Relaxed structures from a DFT study of an adlayer of EtCp on Ir(211)

They can include metastable forms and reference structures, such as a clean host or a free molecule. Learned potentials proposed many of the starting structures, and made any amorphous part.

A slab (C14H18Ir120), relaxed in rev-vdW-DF2 with the first 60 atoms held:
152
Lattice="13.643 0 0 -2.7286 13.3674 0 0 0 30" pbc="T T F"
Ir 6.822 0 6
Ir -0.273 1.337 6
Ir 6.276 2.674 6
Ir -0.819 4.01 6
Ir 5.73 5.347 6
Ir -1.364 6.684 6
Ir 5.184 8.02 6
Ir -1.91 9.357 6
Ir 4.639 10.694 6
Ir -2.456 12.031 6
Ir 2.183 0.446 6.788
Ir 8.732 1.782 6.788
Ir 1.637 3.119 6.788
Ir 8.186 4.456 6.788
Ir 1.091 5.792 6.788
Ir 7.64 7.129 6.788
Ir 0.546 8.466 6.788
Ir 7.094 9.803 6.788
Ir 0 11.139 6.788
Ir 6.549 12.476 6.788
Ir 11.187 0.891 7.575
Ir 4.093 2.228 7.575
Ir 10.642 3.565 7.575
Ir 3.547 4.901 7.575
Ir 10.096 6.238 7.575
Ir 3.002 7.575 7.575
Ir 9.55 8.912 7.575
Ir 2.456 10.248 7.575
Ir 9.004 11.585 7.575
Ir 1.91 12.922 7.575
Ir 0 0 8.363
Ir 6.549 1.337 8.363
Ir -0.546 2.674 8.363
Ir 6.003 4.01 8.363
Ir -1.091 5.347 8.363
Ir 5.457 6.684 8.363
Ir -1.637 8.02 8.363
Ir 4.912 9.357 8.363
Ir -2.183 10.694 8.363
Ir 4.366 12.031 8.363
Ir 9.004 0.446 9.151
Ir 1.91 1.782 9.151
Ir 8.459 3.119 9.151
Ir 1.364 4.456 9.151
Ir 7.913 5.792 9.151
Ir 0.819 7.129 9.151
Ir 7.367 8.466 9.151
Ir 0.273 9.803 9.151
Ir 6.822 11.139 9.151
Ir -0.273 12.476 9.151
Ir 4.366 0.891 9.938
Ir 10.914 2.228 9.938
Ir 3.82 3.565 9.938
Ir 10.369 4.901 9.938
Ir 3.274 6.238 9.938
Ir 9.823 7.575 9.938
Ir 2.729 8.912 9.938
Ir 9.277 10.248 9.938
Ir 2.183 11.585 9.938
Ir 8.732 12.922 9.938
Ir 13.345 1.337 10.724
Ir 6.25 2.668 10.72
Ir 12.805 4.007 10.721
Ir 5.705 5.348 10.731
Ir 12.256 6.674 10.726
Ir 5.164 8.016 10.726
Ir 11.706 9.353 10.725
Ir 4.615 10.683 10.724
Ir 11.161 12.024 10.721
Ir 4.067 13.364 10.717
Ir 8.697 1.776 11.449
Ir -0.029 11.132 11.445
Ir 2.144 0.447 11.456
Ir 1.605 3.125 11.48
Ir 8.157 4.459 11.452
Ir 1.065 5.777 11.479
Ir 7.615 7.135 11.476
Ir 0.521 8.451 11.451
Ir 7.065 9.785 11.48
Ir 6.516 12.46 11.456
Ir 11.192 0.881 12.254
Ir 4.094 2.252 12.282
Ir 10.645 3.576 12.256
Ir 3.549 4.902 12.288
Ir 10.101 6.262 12.286
Ir 3.017 7.553 12.289
Ir 9.549 8.912 12.287
Ir 2.461 10.24 12.256
Ir 9.014 11.563 12.283
Ir 1.908 12.932 12.253
Ir 6.537 1.34 13.144
Ir 13.085 2.673 13.141
Ir 5.999 4.007 13.13
Ir 12.543 5.351 13.142
Ir 5.461 6.679 13.136
Ir 12.001 8.031 13.128
Ir 4.903 9.349 13.142
Ir -2.181 10.69 13.136
Ir 4.348 12.034 13.136
Ir 10.901 13.354 13.141
Ir 8.969 0.448 13.775
Ir 1.882 1.735 13.762
Ir 8.432 3.101 13.776
Ir 7.896 5.748 13.762
Ir 0.781 7.163 13.763
Ir 0.247 9.809 13.774
Ir 6.776 11.172 13.763
Ir -0.302 12.461 13.776
Ir 1.308 4.444 13.895
Ir 7.312 8.454 13.901
Ir 4.272 0.826 14.496
Ir 10.808 2.205 14.497
Ir 10.279 4.834 14.501
Ir 2.619 8.938 14.501
Ir 2.081 11.567 14.496
Ir 8.618 12.946 14.496
Ir 3.732 3.507 14.56
Ir 3.176 6.259 14.568
Ir 9.74 7.518 14.563
Ir 9.18 10.269 14.562
C 1.474 4.473 16.075
C 7.491 8.491 16.08
H 6.605 4.065 16.2
H -1.02 7.783 16.175
C 2.568 3.491 16.375
C 2.093 5.805 16.379
C 8.58 7.504 16.379
C 8.119 9.82 16.381
H 0.467 4.265 16.458
H 6.483 8.292 16.467
H 2.347 2.482 16.729
C 3.798 4.183 16.686
C 3.493 5.633 16.662
H 8.356 6.496 16.733
H 1.497 6.647 16.731
C 9.814 8.187 16.686
C 9.522 9.639 16.654
H 7.529 10.664 16.742
C 6.291 4.247 17.238
H 4.11 6.361 17.191
C -1.317 8.12 17.18
H -1.265 9.22 17.181
H 10.152 10.367 17.168
H 4.973 2.528 17.35
H 6.269 5.337 17.396
H 10.895 6.513 17.446
C 4.925 3.618 17.51
C 10.926 7.613 17.524
H 7.054 3.822 17.907
H -0.581 7.746 17.908
H 4.659 3.769 18.576
H 10.697 7.861 18.58

A slab (C14H18Ir120), relaxed in rev-vdW-DF2 with the first 60 atoms held:
152
Lattice="13.643 0 0 -2.7286 13.3674 0 0 0 30" pbc="T T F"
Ir 6.822 0 6
Ir -0.273 1.337 6
Ir 6.276 2.674 6
Ir -0.819 4.01 6
Ir 5.73 5.347 6
Ir -1.364 6.684 6
Ir 5.184 8.02 6
Ir -1.91 9.357 6
Ir 4.639 10.694 6
Ir -2.456 12.031 6
Ir 2.183 0.446 6.788
Ir 8.732 1.782 6.788
Ir 1.637 3.119 6.788
Ir 8.186 4.456 6.788
Ir 1.091 5.792 6.788
Ir 7.64 7.129 6.788
Ir 0.546 8.466 6.788
Ir 7.094 9.803 6.788
Ir 0 11.139 6.788
Ir 6.549 12.476 6.788
Ir 11.187 0.891 7.575
Ir 4.093 2.228 7.575
Ir 10.642 3.565 7.575
Ir 3.547 4.901 7.575
Ir 10.096 6.238 7.575
Ir 3.002 7.575 7.575
Ir 9.55 8.912 7.575
Ir 2.456 10.248 7.575
Ir 9.004 11.585 7.575
Ir 1.91 12.922 7.575
Ir 0 0 8.363
Ir 6.549 1.337 8.363
Ir -0.546 2.674 8.363
Ir 6.003 4.01 8.363
Ir -1.091 5.347 8.363
Ir 5.457 6.684 8.363
Ir -1.637 8.02 8.363
Ir 4.912 9.357 8.363
Ir -2.183 10.694 8.363
Ir 4.366 12.031 8.363
Ir 9.004 0.446 9.151
Ir 1.91 1.782 9.151
Ir 8.459 3.119 9.151
Ir 1.364 4.456 9.151
Ir 7.913 5.792 9.151
Ir 0.819 7.129 9.151
Ir 7.367 8.466 9.151
Ir 0.273 9.803 9.151
Ir 6.822 11.139 9.151
Ir -0.273 12.476 9.151
Ir 4.366 0.891 9.938
Ir 10.914 2.228 9.938
Ir 3.82 3.565 9.938
Ir 10.369 4.901 9.938
Ir 3.274 6.238 9.938
Ir 9.823 7.575 9.938
Ir 2.729 8.912 9.938
Ir 9.277 10.248 9.938
Ir 2.183 11.585 9.938
Ir 8.732 12.922 9.938
Ir 13.345 1.337 10.724
Ir 6.251 2.668 10.719
Ir 12.804 4.007 10.721
Ir 5.705 5.347 10.731
Ir 12.256 6.673 10.726
Ir 5.164 8.016 10.726
Ir 11.706 9.353 10.725
Ir 4.615 10.683 10.724
Ir 11.161 12.024 10.721
Ir 4.067 13.363 10.716
Ir 8.698 1.777 11.45
Ir -0.029 11.132 11.445
Ir 2.144 0.446 11.455
Ir 1.605 3.125 11.482
Ir 8.158 4.459 11.453
Ir 1.065 5.777 11.479
Ir 7.616 7.135 11.478
Ir 0.52 8.451 11.451
Ir 7.065 9.785 11.479
Ir 6.516 12.461 11.456
Ir 11.193 0.881 12.254
Ir 4.094 2.249 12.28
Ir 10.644 3.576 12.257
Ir 3.549 4.902 12.284
Ir 10.1 6.262 12.288
Ir 3.017 7.552 12.287
Ir 9.55 8.912 12.287
Ir 2.461 10.24 12.256
Ir 9.014 11.563 12.283
Ir 1.907 12.935 12.256
Ir 6.54 1.341 13.139
Ir 13.085 2.673 13.142
Ir 6 4.007 13.134
Ir 12.542 5.351 13.144
Ir 5.461 6.679 13.135
Ir 12.001 8.03 13.128
Ir 4.903 9.35 13.141
Ir -2.18 10.69 13.137
Ir 4.348 12.034 13.137
Ir 10.901 13.354 13.143
Ir 8.97 0.448 13.775
Ir 1.88 1.734 13.761
Ir 8.431 3.103 13.778
Ir 7.894 5.745 13.764
Ir 0.782 7.16 13.764
Ir 0.247 9.807 13.774
Ir 6.776 11.173 13.763
Ir -0.303 12.46 13.775
Ir 1.305 4.448 13.906
Ir 7.312 8.456 13.9
Ir 4.283 0.822 14.497
Ir 10.808 2.205 14.497
Ir 3.729 3.512 14.544
Ir 10.278 4.835 14.503
Ir 2.62 8.936 14.5
Ir 2.082 11.562 14.497
Ir 8.618 12.946 14.496
Ir 3.182 6.259 14.563
Ir 9.738 7.518 14.564
Ir 9.181 10.27 14.561
C 1.512 4.476 16.092
C 7.488 8.497 16.079
H -1.025 7.786 16.178
C 2.601 3.482 16.378
C 2.146 5.802 16.392
C 8.574 7.508 16.379
C 8.118 9.825 16.38
H 5.203 1.639 16.541
H 0.508 4.275 16.487
H 6.48 8.3 16.466
C 3.552 5.614 16.641
H 2.369 2.471 16.716
C 3.845 4.161 16.662
H 8.347 6.5 16.733
C 9.81 8.188 16.687
C 9.52 9.641 16.654
H 7.529 10.67 16.74
H 1.564 6.644 16.766
H 5.953 4.025 16.965
H 4.194 6.331 17.157
C -1.322 8.121 17.183
H -1.27 9.221 17.188
H 10.153 10.367 17.169
C 5.031 3.628 17.427
H 10.89 6.514 17.449
C 5.122 2.112 17.547
C 10.921 7.614 17.527
H -0.586 7.746 17.911
H 4.243 1.684 18.051
H 6.019 1.814 18.106
H 4.988 4.067 18.444
H 10.69 7.863 18.582

A slab (C14H18Ir120), relaxed in rev-vdW-DF2 with the first 60 atoms held:
152
Lattice="13.643 0 0 -2.7286 13.3674 0 0 0 30" pbc="T T F"
Ir 6.822 0 6
Ir -0.273 1.337 6
Ir 6.276 2.674 6
Ir -0.819 4.01 6
Ir 5.73 5.347 6
Ir -1.364 6.684 6
Ir 5.184 8.02 6
Ir -1.91 9.357 6
Ir 4.639 10.694 6
Ir -2.456 12.031 6
Ir 2.183 0.446 6.788
Ir 8.732 1.782 6.788
Ir 1.637 3.119 6.788
Ir 8.186 4.456 6.788
Ir 1.091 5.792 6.788
Ir 7.64 7.129 6.788
Ir 0.546 8.466 6.788
Ir 7.094 9.803 6.788
Ir 0 11.139 6.788
Ir 6.549 12.476 6.788
Ir 11.187 0.891 7.575
Ir 4.093 2.228 7.575
Ir 10.642 3.565 7.575
Ir 3.547 4.901 7.575
Ir 10.096 6.238 7.575
Ir 3.002 7.575 7.575
Ir 9.55 8.912 7.575
Ir 2.456 10.248 7.575
Ir 9.004 11.585 7.575
Ir 1.91 12.922 7.575
Ir 0 0 8.363
Ir 6.549 1.337 8.363
Ir -0.546 2.674 8.363
Ir 6.003 4.01 8.363
Ir -1.091 5.347 8.363
Ir 5.457 6.684 8.363
Ir -1.637 8.02 8.363
Ir 4.912 9.357 8.363
Ir -2.183 10.694 8.363
Ir 4.366 12.031 8.363
Ir 9.004 0.446 9.151
Ir 1.91 1.782 9.151
Ir 8.459 3.119 9.151
Ir 1.364 4.456 9.151
Ir 7.913 5.792 9.151
Ir 0.819 7.129 9.151
Ir 7.367 8.466 9.151
Ir 0.273 9.803 9.151
Ir 6.822 11.139 9.151
Ir -0.273 12.476 9.151
Ir 4.366 0.891 9.938
Ir 10.914 2.228 9.938
Ir 3.82 3.565 9.938
Ir 10.369 4.901 9.938
Ir 3.274 6.238 9.938
Ir 9.823 7.575 9.938
Ir 2.729 8.912 9.938
Ir 9.277 10.248 9.938
Ir 2.183 11.585 9.938
Ir 8.732 12.922 9.938
Ir 13.343 1.333 10.721
Ir 6.248 2.666 10.722
Ir 12.795 4.007 10.72
Ir 5.7 5.348 10.715
Ir 12.25 6.68 10.72
Ir 5.158 8.014 10.718
Ir 11.707 9.35 10.719
Ir 4.612 10.69 10.718
Ir 11.159 12.023 10.721
Ir 4.068 13.357 10.716
Ir 2.155 0.441 11.461
Ir 8.706 1.777 11.46
Ir 1.611 3.113 11.454
Ir 8.152 4.443 11.461
Ir 1.057 5.783 11.456
Ir 7.604 7.121 11.453
Ir 0.51 8.458 11.454
Ir 7.06 9.799 11.454
Ir -0.033 11.135 11.456
Ir 6.522 12.47 11.456
Ir 11.188 0.891 12.28
Ir 4.099 2.229 12.299
Ir 10.648 3.544 12.294
Ir 3.555 4.878 12.289
Ir 10.102 6.225 12.258
Ir 3.008 7.565 12.259
Ir 9.55 8.926 12.258
Ir 2.457 10.258 12.257
Ir 8.998 11.619 12.306
Ir 1.908 12.945 12.288
Ir 6.553 1.329 13.106
Ir -0.543 2.681 13.116
Ir 5.997 4.017 13.096
Ir 12.549 5.346 13.142
Ir 5.452 6.678 13.146
Ir 11.997 8.019 13.14
Ir 4.898 9.349 13.131
Ir -2.182 10.697 13.145
Ir -2.723 13.364 13.109
Ir 4.363 12.024 13.152
Ir 8.957 0.431 13.754
Ir 1.867 1.774 13.757
Ir 8.431 3.122 13.798
Ir 1.345 4.46 13.78
Ir 7.891 5.792 13.779
Ir 0.789 7.131 13.779
Ir 7.338 8.452 13.777
Ir 0.246 9.793 13.78
Ir 6.799 11.117 13.775
Ir -0.283 12.464 13.783
Ir 10.263 4.915 14.507
Ir 3.16 6.253 14.501
Ir 9.72 7.552 14.496
Ir 2.621 8.891 14.496
Ir 9.182 10.177 14.499
Ir 2.09 11.528 14.502
Ir 4.316 0.86 14.596
Ir 10.868 2.22 14.568
Ir 3.739 3.577 14.604
Ir 8.686 12.88 14.632
H 7.429 2.876 15.759
H 0.031 0.29 16.259
C 12.6 0.464 16.297
C 11.992 1.819 16.357
H 6.42 10.942 16.353
H 5.531 13.307 16.455
C 3.573 1.345 16.569
C 5.019 1.279 16.635
C 10.58 1.617 16.613
C 3.203 2.791 16.569
H 6.83 5.152 16.611
C 10.359 0.15 16.73
C 5.535 2.631 16.675
H 12.568 2.697 16.652
C 4.429 3.553 16.68
C 6.957 2.989 16.796
C 8.907 12.866 16.771
H 2.234 3.146 16.919
H 5.598 0.424 16.986
H 2.909 0.576 16.967
H 4.507 4.576 17.044
H 9.94 2.314 17.158
H 9.12 11.879 17.18
C 6.308 12.959 17.164
C 7.253 4.398 17.294
H 8.338 4.573 17.328
C 6.226 11.447 17.317
H 7.477 2.217 17.389
H 5.222 11.145 17.645
H 6.956 11.067 18.048
H 8.796 0.08 18.131
H 6.841 4.566 18.301

A slab (C21H27Ir120), relaxed in rev-vdW-DF2 with the first 60 atoms held:
168
Lattice="13.643 0 0 -2.7286 13.3674 0 0 0 30" pbc="T T F"
Ir 6.822 0 6
Ir -0.273 1.337 6
Ir 6.276 2.674 6
Ir -0.819 4.01 6
Ir 5.73 5.347 6
Ir -1.364 6.684 6
Ir 5.184 8.02 6
Ir -1.91 9.357 6
Ir 4.639 10.694 6
Ir -2.456 12.031 6
Ir 2.183 0.446 6.788
Ir 8.732 1.782 6.788
Ir 1.637 3.119 6.788
Ir 8.186 4.456 6.788
Ir 1.091 5.792 6.788
Ir 7.64 7.129 6.788
Ir 0.546 8.466 6.788
Ir 7.094 9.803 6.788
Ir 0 11.139 6.788
Ir 6.549 12.476 6.788
Ir 11.187 0.891 7.575
Ir 4.093 2.228 7.575
Ir 10.642 3.565 7.575
Ir 3.547 4.901 7.575
Ir 10.096 6.238 7.575
Ir 3.002 7.575 7.575
Ir 9.55 8.912 7.575
Ir 2.456 10.248 7.575
Ir 9.004 11.585 7.575
Ir 1.91 12.922 7.575
Ir 0 0 8.363
Ir 6.549 1.337 8.363
Ir -0.546 2.674 8.363
Ir 6.003 4.01 8.363
Ir -1.091 5.347 8.363
Ir 5.457 6.684 8.363
Ir -1.637 8.02 8.363
Ir 4.912 9.357 8.363
Ir -2.183 10.694 8.363
Ir 4.366 12.031 8.363
Ir 9.004 0.446 9.151
Ir 1.91 1.782 9.151
Ir 8.459 3.119 9.151
Ir 1.364 4.456 9.151
Ir 7.913 5.792 9.151
Ir 0.819 7.129 9.151
Ir 7.367 8.466 9.151
Ir 0.273 9.803 9.151
Ir 6.822 11.139 9.151
Ir -0.273 12.476 9.151
Ir 4.366 0.891 9.938
Ir 10.914 2.228 9.938
Ir 3.82 3.565 9.938
Ir 10.369 4.901 9.938
Ir 3.274 6.238 9.938
Ir 9.823 7.575 9.938
Ir 2.729 8.912 9.938
Ir 9.277 10.248 9.938
Ir 2.183 11.585 9.938
Ir 8.732 12.922 9.938
Ir 6.791 0.002 10.711
Ir 13.344 1.337 10.72
Ir 6.249 2.668 10.718
Ir 12.806 4.007 10.719
Ir 5.703 5.349 10.731
Ir 12.259 6.675 10.723
Ir 5.163 8.011 10.723
Ir 11.707 9.353 10.724
Ir 4.612 10.681 10.726
Ir 11.16 12.024 10.72
Ir 8.696 1.776 11.448
Ir -0.02 11.13 11.445
Ir 2.149 0.444 11.453
Ir 1.608 3.126 11.477
Ir 8.155 4.458 11.451
Ir 1.072 5.781 11.479
Ir 7.617 7.137 11.479
Ir 0.532 8.454 11.452
Ir 7.069 9.785 11.484
Ir 6.514 12.459 11.461
Ir 11.192 0.879 12.25
Ir 4.097 2.244 12.275
Ir 10.645 3.575 12.253
Ir 3.547 4.909 12.288
Ir 10.102 6.258 12.28
Ir 3.012 7.576 12.331
Ir 9.549 8.909 12.284
Ir 2.462 10.245 12.298
Ir 9.015 11.56 12.284
Ir 1.912 12.903 12.278
Ir 6.54 1.338 13.146
Ir 13.083 2.672 13.139
Ir 6 4.008 13.125
Ir 12.545 5.352 13.141
Ir 5.466 6.683 13.14
Ir -1.639 8.025 13.13
Ir 4.913 9.349 13.107
Ir -2.181 10.693 13.134
Ir 4.354 12.044 13.094
Ir 10.901 13.354 13.136
Ir 0.215 9.8 13.747
Ir 8.977 0.453 13.776
Ir 1.871 1.741 13.755
Ir 8.434 3.101 13.777
Ir 7.897 5.746 13.76
Ir 0.781 7.15 13.763
Ir 6.785 11.169 13.78
Ir -0.307 12.473 13.767
Ir 1.303 4.435 13.893
Ir 7.317 8.467 13.92
Ir 4.257 0.866 14.487
Ir 10.814 2.207 14.495
Ir 10.283 4.831 14.498
Ir 8.628 12.95 14.497
Ir 3.731 3.499 14.555
Ir 3.184 6.223 14.568
Ir 9.747 7.507 14.555
Ir 2.663 8.93 14.59
Ir 9.209 10.272 14.562
Ir 2.084 11.612 14.602
H 5.68 11.065 15.823
C 1.474 4.446 16.072
C 7.538 8.523 16.099
H 6.603 3.95 16.199
H -0.999 7.623 16.213
C 2.561 3.455 16.366
C 2.108 5.77 16.375
C 8.579 7.481 16.37
C 8.243 9.817 16.407
H 7.657 0.002 16.479
H 0.468 4.247 16.462
H 6.532 8.363 16.511
C 1.888 9.4 16.549
C 1.444 10.824 16.546
C 3.336 9.415 16.615
C 9.639 9.556 16.642
H 2.332 2.442 16.704
C 3.798 4.131 16.682
C 3.509 5.584 16.658
H 8.31 6.476 16.699
H 1.516 6.609 16.738
C 9.854 8.091 16.67
C 3.77 10.799 16.68
C 2.617 11.65 16.716
H 7.728 10.682 16.82
H 0.437 11.126 16.834
C 5.17 11.237 16.821
H 1.257 8.616 16.963
H 3.963 8.602 16.985
H 10.32 10.253 17.133
H 2.632 12.675 17.082
C 6.293 4.147 17.237
H 4.135 6.297 17.199
C -1.302 7.908 17.233
C 5.374 12.691 17.225
H -1.213 9.003 17.311
H 6.446 12.932 17.277
H 4.938 2.459 17.353
H 6.292 5.24 17.382
H 10.845 6.349 17.394
C 4.913 3.55 17.512
C 10.915 7.443 17.519
H 5.685 10.542 17.508
H 7.047 3.716 17.911
H -0.603 7.457 17.955
H 4.924 12.905 18.207
H 4.65 3.71 18.577
H 10.667 7.657 18.578

A slab (C21H27Ir120), relaxed in rev-vdW-DF2 with the first 60 atoms held:
168
Lattice="13.643 0 0 -2.7286 13.3674 0 0 0 30" pbc="T T F"
Ir 6.822 0 6
Ir -0.273 1.337 6
Ir 6.276 2.674 6
Ir -0.819 4.01 6
Ir 5.73 5.347 6
Ir -1.364 6.684 6
Ir 5.184 8.02 6
Ir -1.91 9.357 6
Ir 4.639 10.694 6
Ir -2.456 12.031 6
Ir 2.183 0.446 6.788
Ir 8.732 1.782 6.788
Ir 1.637 3.119 6.788
Ir 8.186 4.456 6.788
Ir 1.091 5.792 6.788
Ir 7.64 7.129 6.788
Ir 0.546 8.466 6.788
Ir 7.094 9.803 6.788
Ir 0 11.139 6.788
Ir 6.549 12.476 6.788
Ir 11.187 0.891 7.575
Ir 4.093 2.228 7.575
Ir 10.642 3.565 7.575
Ir 3.547 4.901 7.575
Ir 10.096 6.238 7.575
Ir 3.002 7.575 7.575
Ir 9.55 8.912 7.575
Ir 2.456 10.248 7.575
Ir 9.004 11.585 7.575
Ir 1.91 12.922 7.575
Ir 0 0 8.363
Ir 6.549 1.337 8.363
Ir -0.546 2.674 8.363
Ir 6.003 4.01 8.363
Ir -1.091 5.347 8.363
Ir 5.457 6.684 8.363
Ir -1.637 8.02 8.363
Ir 4.912 9.357 8.363
Ir -2.183 10.694 8.363
Ir 4.366 12.031 8.363
Ir 9.004 0.446 9.151
Ir 1.91 1.782 9.151
Ir 8.459 3.119 9.151
Ir 1.364 4.456 9.151
Ir 7.913 5.792 9.151
Ir 0.819 7.129 9.151
Ir 7.367 8.466 9.151
Ir 0.273 9.803 9.151
Ir 6.822 11.139 9.151
Ir -0.273 12.476 9.151
Ir 4.366 0.891 9.938
Ir 10.914 2.228 9.938
Ir 3.82 3.565 9.938
Ir 10.369 4.901 9.938
Ir 3.274 6.238 9.938
Ir 9.823 7.575 9.938
Ir 2.729 8.912 9.938
Ir 9.277 10.248 9.938
Ir 2.183 11.585 9.938
Ir 8.732 12.922 9.938
Ir 6.791 0.002 10.711
Ir 13.344 1.337 10.72
Ir 6.249 2.668 10.718
Ir 12.806 4.007 10.719
Ir 5.703 5.349 10.731
Ir 12.259 6.675 10.723
Ir 5.163 8.011 10.723
Ir 11.707 9.353 10.724
Ir 4.612 10.681 10.726
Ir 11.161 12.024 10.72
Ir 8.696 1.776 11.448
Ir -0.02 11.13 11.445
Ir 2.149 0.444 11.453
Ir 1.608 3.126 11.477
Ir 8.155 4.458 11.451
Ir 1.072 5.781 11.479
Ir 7.617 7.137 11.479
Ir 0.532 8.454 11.453
Ir 7.069 9.785 11.484
Ir 6.514 12.459 11.461
Ir 11.192 0.879 12.25
Ir 4.097 2.245 12.275
Ir 10.645 3.576 12.253
Ir 3.547 4.909 12.288
Ir 10.102 6.258 12.28
Ir 3.012 7.576 12.331
Ir 9.549 8.909 12.284
Ir 2.462 10.245 12.298
Ir 9.015 11.56 12.284
Ir 1.912 12.903 12.278
Ir 6.54 1.338 13.146
Ir 13.083 2.672 13.138
Ir 6.001 4.008 13.125
Ir 12.546 5.352 13.141
Ir 5.466 6.683 13.14
Ir -1.638 8.025 13.13
Ir 4.914 9.349 13.108
Ir -2.181 10.693 13.134
Ir 4.354 12.044 13.093
Ir 10.902 13.354 13.136
Ir 0.216 9.8 13.747
Ir 8.977 0.453 13.775
Ir 1.871 1.741 13.755
Ir 8.434 3.101 13.777
Ir 7.897 5.747 13.76
Ir 0.781 7.15 13.763
Ir 6.786 11.169 13.78
Ir -0.306 12.473 13.768
Ir 1.303 4.435 13.893
Ir 7.317 8.467 13.92
Ir 4.257 0.866 14.487
Ir 10.814 2.207 14.495
Ir 10.283 4.831 14.498
Ir 8.628 12.951 14.497
Ir 3.732 3.499 14.555
Ir 3.183 6.222 14.569
Ir 9.747 7.508 14.556
Ir 2.664 8.931 14.591
Ir 9.209 10.272 14.563
Ir 2.084 11.612 14.602
H 5.682 11.071 15.823
C 1.474 4.442 16.072
C 7.538 8.523 16.1
H 6.604 3.957 16.202
H -0.999 7.62 16.214
C 2.563 3.453 16.367
C 2.105 5.768 16.374
C 8.58 7.481 16.37
C 8.244 9.817 16.408
H 7.66 0.01 16.469
H 0.468 4.241 16.461
H 6.532 8.363 16.511
C 1.445 10.825 16.547
C 1.892 9.402 16.55
C 3.34 9.419 16.614
C 9.639 9.555 16.642
H 2.335 2.441 16.705
C 3.798 4.132 16.682
C 3.506 5.585 16.659
H 8.311 6.475 16.7
H 1.51 6.604 16.737
C 9.855 8.091 16.671
C 3.771 10.805 16.679
C 2.616 11.654 16.716
H 7.729 10.682 16.822
H 0.437 11.124 16.835
C 5.17 11.245 16.82
H 1.264 8.617 16.968
H 3.97 8.608 16.983
H 10.321 10.252 17.132
H 2.629 12.679 17.082
C 6.292 4.155 17.239
H 4.13 6.299 17.201
C -1.302 7.906 17.234
C 5.371 12.701 17.22
H -1.211 9.002 17.311
H 6.443 12.941 17.28
H 4.942 2.462 17.355
H 6.288 5.248 17.383
H 10.845 6.349 17.397
C 4.914 3.554 17.513
C 10.916 7.443 17.521
H 5.685 10.553 17.51
H 7.047 3.727 17.915
H -0.602 7.455 17.956
H 4.914 12.918 18.198
H 4.649 3.713 18.578
H 10.667 7.659 18.579
